Relaxed structures: Fm-3m Pb(111) on Fm-3m Cs2GeF6(111)

3 cells of Pb(111) on 1 of Cs2GeF6(111), with [11-2] along [10-1]; the film is strained by +2.8% and +2.8% in the plane and −3.1% along its normal. The learned potential PET-MAD placed the film on the substrate, for up to three pairs of terminations. DFT then relaxed up to 6 Å on each side of the interface, with the rest of the substrate held and the rest of the film rigid, and the same atoms of each slab alone.

The interface (Cs8F24Ge4Pb15), relaxed in r2SCAN+rVV10:
51
Lattice="6.248 0 0 -3.124 5.4109 0 0 0 46.08" pbc="T T F"
Cs 0.001 3.604 7.047
F 1.285 0.745 7.251
F 4.955 0.741 7.252
F 3.121 3.922 7.25
Ge 6.247 0 8.266
F -0.006 1.473 9.325
F -1.85 4.674 9.324
F 1.847 4.672 9.325
Cs 3.127 1.805 9.605
Cs 0 0 12.159
F 3.124 0.324 12.388
F 1.842 2.544 12.388
F 4.406 2.544 12.388
Ge 3.124 1.804 13.435
F 1.842 1.064 14.481
F 4.406 1.064 14.481
F 3.124 3.284 14.481
Cs 0 3.607 14.71
Cs 3.124 1.804 17.261
F 0 2.127 17.49
F -1.282 4.347 17.49
F 1.282 4.347 17.49
Ge 0 3.607 18.536
F -1.282 2.867 19.583
F 1.282 2.867 19.583
F 0 5.087 19.583
Cs 0 0 19.812
Cs 0.005 3.602 22.362
F 1.277 0.73 22.607
F 4.981 0.729 22.607
F 3.131 3.937 22.606
Ge -3.119 5.405 23.675
F 0.004 1.482 24.686
F -1.828 4.662 24.684
F 1.841 4.659 24.684
Cs 3.13 1.797 24.761
Pb -1.072 5.224 28.14
Pb -0.913 1.687 28.156
Pb 2.049 3.596 28.17
Pb 4.226 0.056 30.747
Pb 1.179 1.811 30.746
Pb -1.989 3.615 30.77
Pb 0.181 0.169 33.549
Pb 3.305 1.972 33.549
Pb 0.181 3.776 33.549
Pb 2.258 0.169 36.397
Pb -0.866 1.973 36.397
Pb 2.258 3.776 36.397
Pb 4.344 0.175 39.057
Pb 1.22 1.978 39.057
Pb -1.904 3.782 39.057

The strained slab of Fm-3m Pb(111) alone (Pb15), relaxed in r2SCAN+rVV10:
15
Lattice="6.248 0 0 -3.124 5.4109 0 0 0 24" pbc="T T F"
Pb 5.192 1.624 6.605
Pb 2.065 3.429 6.605
Pb -1.058 5.23 6.604
Pb 1.086 1.725 9.2
Pb 4.208 3.528 9.2
Pb 1.083 5.333 9.2
Pb 3.205 1.788 11.99
Pb 0.081 3.591 11.99
Pb -3.043 5.395 11.99
Pb -0.966 1.788 14.839
Pb 2.158 3.591 14.839
Pb -0.966 5.395 14.839
Pb 1.12 1.794 17.498
Pb -2.004 3.598 17.498
Pb 1.12 5.401 17.498
